Relaxed surfaces of GaSe (R3m)

Miller indices refer to the conventional cell with roughly a = 3.8 Å, c = 26.1 Å. A slab's termination, or an adsorbate's site, needn't be the most stable one. Unless it was free, the lattice is the bulk crystal's, which may come from another functional.

A (0001) slab (4 Ga and 4 Se atoms), relaxed in r2SCAN+rVV10 with the first 4 atoms held:
8
Lattice="3.7555 0 0 -1.8777 3.2523 0 0 0 26.7155" pbc="T T F"
Ga 0 2.168 10.558
Se 0 0 11.716
Se 0 2.168 15
Ga 1.878 1.084 16.156
Se 0 0 6.97
Ga 0 2.168 8.126
Ga 1.878 1.084 18.588
Se 0 2.168 19.745

A (0 1 -1 11) slab (14 Ga and 14 Se atoms), relaxed in r2SCAN+rVV10 with the first 10 atoms held:
28
Lattice="3.7555 0 0 1.8777 14.3767 0 0 0 26.959" pbc="T T F"
Ga 3.755 12.515 12.168
Ga 3.755 2.194 12.368
Se 3.755 10.071 12.42
Se 1.878 3.74 12.723
Ga 1.878 9.817 13.984
Se 1.878 7.373 14.236
Ga 3.755 13.873 14.185
Se 3.755 1.042 14.539
Ga 3.755 7.12 15.801
Ga 1.878 11.175 16.001
Se 3.755 4.204 7.148
Se 1.878 7.754 7.335
Ga 3.755 6.554 8.056
Ga 1.878 3.543 8.553
Se 1.878 1.076 8.747
Ga 3.755 0.866 10.313
Ga 1.878 4.883 10.547
Se 3.755 6.434 10.589
Se 1.878 12.776 10.622
Se 3.755 4.63 15.871
Se 3.755 12.706 16.39
Ga 1.878 4.242 17.353
Ga 3.755 8.473 17.832
Se 1.878 2.015 18.229
Se 1.878 9.993 18.207
Ga 1.878 5.803 19.261
Ga 3.755 3.135 19.642
Se 3.755 7.209 20.01

A (1 0 -1 10) slab (14 Ga and 14 Se atoms), relaxed in r2SCAN+rVV10 with the first 12 atoms held:
28
Lattice="3.7555 0 0 0 13.491 0 0 0 27.4324" pbc="T T F"
Se 0 12.087 10.842
Ga 0 8.209 12.435
Ga 1.878 12.27 12.417
Se 1.878 6.649 12.719
Se 1.878 1.21 12.777
Ga 0 1.392 14.353
Ga 1.878 10.822 14.371
Se 0 3.823 14.713
Se 0 9.263 14.655
Ga 1.878 4.006 16.289
Ga 0 13.436 16.307
Se 1.878 11.876 16.591
Se 1.878 2.895 7.137
Se 0 6.447 7.128
Ga 0 4.063 7.924
Ga 1.878 7.04 8.567
Se 1.878 9.489 8.87
Ga 0 9.638 10.446
Se 0 4.053 10.453
Ga 1.878 5.607 10.498
Se 1.878 6.484 16.482
Ga 0 6.78 17.99
Ga 1.878 2.561 18.258
Se 0 1.015 18.557
Se 0 8.964 18.977
Ga 0 5.169 19.854
Ga 1.878 7.756 20.323
Se 1.878 3.705 20.491
